Relaxed surfaces of LuTiO3 (Pnma)

Miller indices refer to the conventional cell with roughly a = 5.6 Å, b = 7.6 Å, c = 5.2 Å. A slab's termination, or an adsorbate's site, needn't be the most stable one. Unless it was free, the lattice is the bulk crystal's, which may come from another functional.

A (100) slab with H2O added as an adsorbate (H2Lu16O49Ti16, net moment 16 μB), relaxed in r2SCAN+U with the first 24 atoms held:
83
Lattice="5.2606 7.5784 0 -5.2606 7.5784 0 0 0 25.8408" pbc="T T F"
O 1.801 3.976 6.582
O -3.46 7.391 6.582
O 1.8 7.392 6.58
O 1.799 11.553 6.581
O -0.651 5.683 7.029
O -0.649 13.262 7.028
Lu -2.675 9.472 7.192
Lu 2.585 9.473 7.191
Ti 0.131 3.926 7.419
Ti -5.13 7.442 7.418
Ti 0.13 7.441 7.418
Ti 0.13 11.503 7.418
O 0.581 1.895 7.728
Lu -2.647 5.682 7.75
Lu 2.615 5.685 7.748
O 0.581 9.472 7.728
O -1.609 3.314 8.507
O -1.609 8.053 8.508
O 3.651 8.053 8.507
O -1.608 10.891 8.508
O 0.904 4.236 9.236
O -4.357 7.129 9.234
O 0.905 7.129 9.233
O 0.906 11.816 9.233
Lu -0.215 1.899 9.807
Lu -0.204 9.463 9.805
O -1.951 5.681 9.904
O 3.306 5.687 9.899
Ti 2.59 3.795 10.239
Ti -2.667 7.562 10.248
Ti 2.594 7.571 10.248
Ti 2.592 11.378 10.243
O -3.382 9.463 10.507
O 1.894 9.474 10.513
Lu 0.083 5.681 10.723
Lu 0.082 13.272 10.708
O -1.051 3.321 11.347
O -1.052 8.043 11.338
O 4.208 8.068 11.344
O -1.063 10.874 11.318
O 1.57 4.26 11.996
O -3.663 7.104 12.042
O 1.584 7.095 12.003
O 1.571 11.872 11.991
Lu -2.563 9.445 12.621
Lu 2.761 9.489 12.649
O -0.769 13.254 12.791
O -0.739 5.694 12.859
Ti -0.05 11.356 13.05
Ti -0.03 3.77 13.121
Ti -0.016 7.595 13.095
Ti 5.216 7.58 13.105
O 0.709 9.48 13.362
O 0.679 1.907 13.468
Lu 2.416 5.665 13.504
Lu -2.831 5.615 13.555
O -1.757 3.444 14.113
O -1.699 10.875 14.078
O -1.65 8.101 14.161
O 3.607 8.117 14.173
O 1.041 4.275 14.832
O -4.242 7.021 14.792
O 1.016 7.11 14.847
O 1.007 11.783 14.833
O 3.248 5.595 15.512
Lu 0.066 9.589 15.488
Lu -0.147 1.784 15.616
O -2.112 5.777 15.804
Ti -2.602 7.701 15.832
Ti -2.523 11.163 15.878
Ti -2.506 3.648 15.977
Ti 2.671 7.504 16.049
Lu 0.032 5.628 16.196
Lu -0.076 13.193 16.154
O -3.374 9.408 16.308
O 2.039 9.502 16.283
O -0.813 3.576 16.756
O 4.439 7.633 16.785
O -0.862 11.136 16.764
O -0.795 7.989 16.852
O 1.563 6.421 17.533
H -0.851 8.268 17.77
H 1.443 6.839 18.387

A (100) slab with NH3 added as an adsorbate (H3Lu16NO48Ti16, net moment 16 μB), relaxed in r2SCAN+U with the first 24 atoms held:
84
Lattice="5.2606 7.5784 0 -5.2606 7.5784 0 0 0 25.8408" pbc="T T F"
O 1.801 3.976 6.582
O -3.46 7.391 6.582
O 1.8 7.392 6.58
O 1.799 11.553 6.581
O -0.651 5.683 7.029
O -0.649 13.262 7.028
Lu -2.675 9.472 7.192
Lu 2.585 9.473 7.191
Ti 0.131 3.926 7.419
Ti -5.13 7.442 7.418
Ti 0.13 7.441 7.418
Ti 0.13 11.503 7.418
O 0.581 1.895 7.728
Lu -2.647 5.682 7.75
Lu 2.615 5.685 7.748
O 0.581 9.472 7.728
O -1.609 3.314 8.507
O -1.609 8.053 8.508
O 3.651 8.053 8.507
O -1.608 10.891 8.508
O 0.904 4.236 9.236
O -4.357 7.129 9.234
O 0.905 7.129 9.233
O 0.906 11.816 9.233
Lu -0.212 1.894 9.805
Lu -0.212 9.472 9.805
O -1.952 5.684 9.904
O 3.31 5.684 9.901
Ti 2.592 3.803 10.245
Ti -2.67 7.565 10.246
Ti 2.592 7.564 10.244
Ti 2.591 11.379 10.246
O -3.379 9.473 10.512
O 1.882 9.471 10.511
Lu 0.084 5.684 10.719
Lu 0.084 13.261 10.72
O -1.057 3.308 11.336
O -1.057 8.058 11.336
O 4.205 8.055 11.336
O -1.055 10.891 11.335
O 1.575 4.271 12.008
O -3.687 7.099 12.008
O 1.575 7.095 12.008
O 1.574 11.845 12.008
Lu -2.547 9.479 12.622
Lu 2.714 9.466 12.622
O -0.756 5.683 12.833
O -0.744 13.262 12.834
Ti -0.038 3.778 13.093
Ti -0.038 7.588 13.093
Ti 5.221 7.592 13.101
Ti -0.039 11.353 13.101
O 0.678 1.895 13.436
O 0.678 9.471 13.435
Lu -2.848 5.683 13.54
Lu 2.427 5.683 13.552
O -1.714 3.324 14.114
O -1.714 8.042 14.113
O 3.523 8.007 14.104
O -1.737 10.938 14.104
O 1.009 4.26 14.839
O -4.238 7.117 14.838
O 1.009 7.107 14.838
O 1.022 11.828 14.837
Lu -0.025 1.926 15.59
O -2.07 5.683 15.621
O 3.201 5.683 15.647
Lu -0.025 9.442 15.589
Ti -2.51 3.639 15.916
Ti -2.51 7.728 15.916
Ti 2.757 7.716 15.927
Ti -2.505 11.229 15.927
Lu -0.057 5.683 16.149
Lu -0.024 13.262 16.155
O -3.298 9.484 16.332
O 1.963 9.46 16.331
O -0.846 3.613 16.786
O -0.847 7.754 16.786
O 4.414 7.814 16.767
O -0.847 11.132 16.767
N 0.505 13.265 18.509
H -3.819 5.683 18.895
H 0.021 12.441 18.856
H 0.028 14.095 18.851

A (100) slab with NH3 added as an adsorbate (H3Lu16NO48Ti16, net moment 16 μB), relaxed in r2SCAN+U with the first 24 atoms held:
84
Lattice="5.2606 7.5784 0 -5.2606 7.5784 0 0 0 25.8408" pbc="T T F"
O 1.801 3.976 6.582
O -3.46 7.391 6.582
O 1.8 7.392 6.58
O 1.799 11.553 6.581
O -0.651 5.683 7.029
O -0.649 13.262 7.028
Lu -2.675 9.472 7.192
Lu 2.585 9.473 7.191
Ti 0.131 3.926 7.419
Ti -5.13 7.442 7.418
Ti 0.13 7.441 7.418
Ti 0.13 11.503 7.418
O 0.581 1.895 7.728
Lu -2.647 5.682 7.75
Lu 2.615 5.685 7.748
O 0.581 9.472 7.728
O -1.609 3.314 8.507
O -1.609 8.053 8.508
O 3.651 8.053 8.507
O -1.608 10.891 8.508
O 0.904 4.236 9.236
O -4.357 7.129 9.234
O 0.905 7.129 9.233
O 0.906 11.816 9.233
Lu -0.209 1.893 9.804
Lu -0.213 9.471 9.805
O -1.955 5.686 9.903
O 3.309 5.685 9.903
Ti 2.589 3.8 10.246
Ti -2.669 7.569 10.249
Ti 2.593 7.565 10.244
Ti 2.591 11.377 10.242
O -3.378 9.469 10.516
O 1.883 9.468 10.508
Lu 0.082 5.688 10.719
Lu 0.085 13.264 10.715
O -1.06 3.306 11.332
O -1.056 8.059 11.346
O 4.21 8.051 11.337
O -1.06 10.887 11.336
O 1.567 4.281 11.998
O -3.67 7.107 12.02
O 1.577 7.106 12.017
O 1.571 11.848 11.996
Lu -2.537 9.47 12.64
Lu 2.711 9.461 12.623
O -0.759 5.68 12.827
O -0.739 13.268 12.832
Ti -0.042 3.779 13.084
Ti -0.038 7.592 13.103
Ti 5.226 7.592 13.096
Ti -0.04 11.348 13.095
O 0.677 1.894 13.424
O 0.686 9.484 13.443
Lu -2.845 5.665 13.527
Lu 2.427 5.677 13.539
O -1.727 3.324 14.104
O 3.543 8.026 14.116
O -1.743 10.956 14.096
O -1.665 8.092 14.165
O 1.01 4.257 14.825
O 1.025 7.1 14.84
O 1.02 11.857 14.813
O -4.233 7.111 14.855
Lu -0.004 1.916 15.57
O -2.05 5.639 15.594
O 3.215 5.693 15.623
Lu -0.077 9.401 15.586
Ti 2.76 7.727 15.924
Ti -2.51 11.235 15.921
Ti 2.74 11.199 15.914
Ti -2.544 7.619 15.981
Lu -0.05 5.667 16.14
Lu -0.041 13.232 16.132
O -3.283 9.519 16.301
O 1.939 9.46 16.314
O -0.859 3.58 16.77
O -0.835 7.707 16.797
O 4.424 7.791 16.789
O -0.831 11.162 16.753
N -3.561 7.299 18.07
H -4.504 7.697 18.09
H -2.941 8.001 18.469
H -3.517 6.495 18.688

A (100) slab with NH3 added as an adsorbate (H3Lu16NO48Ti16, net moment 16 μB), relaxed in r2SCAN+U with the first 24 atoms held:
84
Lattice="5.2606 7.5784 0 -5.2606 7.5784 0 0 0 25.8408" pbc="T T F"
O 1.801 3.976 6.582
O -3.46 7.391 6.582
O 1.8 7.392 6.58
O 1.799 11.553 6.581
O -0.651 5.683 7.029
O -0.649 13.262 7.028
Lu -2.675 9.472 7.192
Lu 2.585 9.473 7.191
Ti 0.131 3.926 7.419
Ti -5.13 7.442 7.418
Ti 0.13 7.441 7.418
Ti 0.13 11.503 7.418
O 0.581 1.895 7.728
Lu -2.647 5.682 7.75
Lu 2.615 5.685 7.748
O 0.581 9.472 7.728
O -1.609 3.314 8.507
O -1.609 8.053 8.508
O 3.651 8.053 8.507
O -1.608 10.891 8.508
O 0.904 4.236 9.236
O -4.357 7.129 9.234
O 0.905 7.129 9.233
O 0.906 11.816 9.233
Lu -0.212 1.894 9.805
Lu -0.217 9.472 9.807
O -1.953 5.684 9.908
O 3.308 5.682 9.907
Ti 2.589 3.804 10.243
Ti -2.672 7.563 10.242
Ti 2.591 7.569 10.25
Ti 2.591 11.375 10.25
O -3.379 9.473 10.516
O 1.872 9.472 10.519
Lu 0.085 5.7 10.72
Lu 0.086 13.244 10.72
O -1.063 3.306 11.337
O -1.051 8.058 11.345
O 4.199 8.059 11.336
O -1.051 10.889 11.345
O 1.556 4.286 11.984
O -3.704 7.079 11.982
O 1.571 7.125 12.017
O 1.573 11.815 12.019
Lu -2.535 9.474 12.62
Lu 2.676 9.473 12.632
O -0.739 5.69 12.835
O -0.736 13.254 12.836
Ti -0.04 3.775 13.084
Ti -0.052 7.612 13.141
Ti 5.221 7.591 13.081
Ti -0.051 11.332 13.141
O 0.678 1.896 13.437
Lu -2.843 5.685 13.511
Lu 2.419 5.681 13.512
O 0.65 9.471 13.536
O -1.724 3.342 14.101
O -1.8 7.965 14.067
O 3.531 8.016 14.092
O -1.802 10.982 14.067
O 1.004 4.267 14.826
O -4.252 7.098 14.82
O 1.02 7.112 14.861
O 1.022 11.831 14.859
Lu -0.019 1.901 15.589
O -2.042 5.673 15.595
O 3.213 5.696 15.599
Ti -2.45 3.698 15.909
Ti -2.524 7.702 15.876
Ti 2.811 7.67 15.902
Lu 0.09 9.474 15.9
Ti -2.524 11.244 15.878
Lu -0.026 13.258 16.147
Lu -0.025 5.69 16.153
O -3.275 9.472 16.293
O 2.168 9.473 16.275
O -0.8 3.62 16.781
O -0.884 7.714 16.788
O 4.463 7.753 16.768
O -0.882 11.234 16.778
N 0.404 9.476 18.475
H -0.11 8.66 18.789
H -0.073 10.299 18.825
H 1.338 9.444 18.866

A (100) slab with NH3 added as an adsorbate (H3Lu16NO48Ti16, net moment 16 μB), relaxed in r2SCAN+U with the first 24 atoms held:
84
Lattice="5.2606 7.5784 0 -5.2606 7.5784 0 0 0 25.8408" pbc="T T F"
O 1.801 3.976 6.582
O -3.46 7.391 6.582
O 1.8 7.392 6.58
O 1.799 11.553 6.581
O -0.651 5.683 7.029
O -0.649 13.262 7.028
Lu -2.675 9.472 7.192
Lu 2.585 9.473 7.191
Ti 0.131 3.926 7.419
Ti -5.13 7.442 7.418
Ti 0.13 7.441 7.418
Ti 0.13 11.503 7.418
O 0.581 1.895 7.728
Lu -2.647 5.682 7.75
Lu 2.615 5.685 7.748
O 0.581 9.472 7.728
O -1.609 3.314 8.507
O -1.609 8.053 8.508
O 3.651 8.053 8.507
O -1.608 10.891 8.508
O 0.904 4.236 9.236
O -4.357 7.129 9.234
O 0.905 7.129 9.233
O 0.906 11.816 9.233
Lu -0.214 1.885 9.809
Lu -0.207 9.476 9.803
O -1.956 5.682 9.898
O 3.311 5.69 9.904
Ti 2.59 3.807 10.233
Ti -2.667 7.567 10.243
Ti 2.586 11.373 10.245
Ti 2.595 7.568 10.258
O -3.374 9.475 10.501
O 1.882 9.464 10.521
Lu 0.08 5.693 10.709
Lu 0.085 13.266 10.726
O -1.071 3.3 11.333
O -1.049 8.067 11.325
O -1.054 10.906 11.326
O 4.21 8.051 11.357
O 1.557 4.284 11.992
O -3.676 7.094 12
O 1.601 7.091 12.034
O 1.568 11.842 12.004
Lu -2.539 9.502 12.61
Lu 2.729 9.469 12.66
O -0.771 5.696 12.795
O -0.742 13.281 12.865
Ti -0.006 0.014 13.118
Ti -0.063 3.785 13.07
Ti -0.039 7.591 13.078
Ti -0.044 11.346 13.099
O 0.7 1.897 13.402
O 0.677 9.48 13.431
Lu -2.844 5.669 13.52
Lu 2.423 5.619 13.553
O -1.787 11.042 14.05
O -1.667 3.298 14.142
O -1.691 8.101 14.105
O 3.623 8.103 14.204
O 0.985 4.243 14.827
O -4.24 7.058 14.85
O 1.022 7.086 14.798
O 1.05 11.798 14.827
Lu -0.114 2.053 15.498
O -2.026 5.731 15.545
Lu 0.046 9.394 15.608
O 3.103 5.722 15.818
Ti -2.52 7.739 15.889
Ti 2.693 7.659 15.884
Ti -2.544 11.17 15.912
Ti -2.593 3.814 16.083
Lu -0.071 5.674 16.139
Lu 0.004 13.143 16.159
O 2.027 9.375 16.348
O -3.376 9.479 16.281
O -0.871 11.059 16.686
O -0.848 3.659 16.8
O -0.833 7.734 16.77
O 4.562 7.861 16.895
N 1.501 12.403 17.681
H 4.508 8.113 17.821
H -3.132 5.404 18.231
H 1.077 11.755 18.34
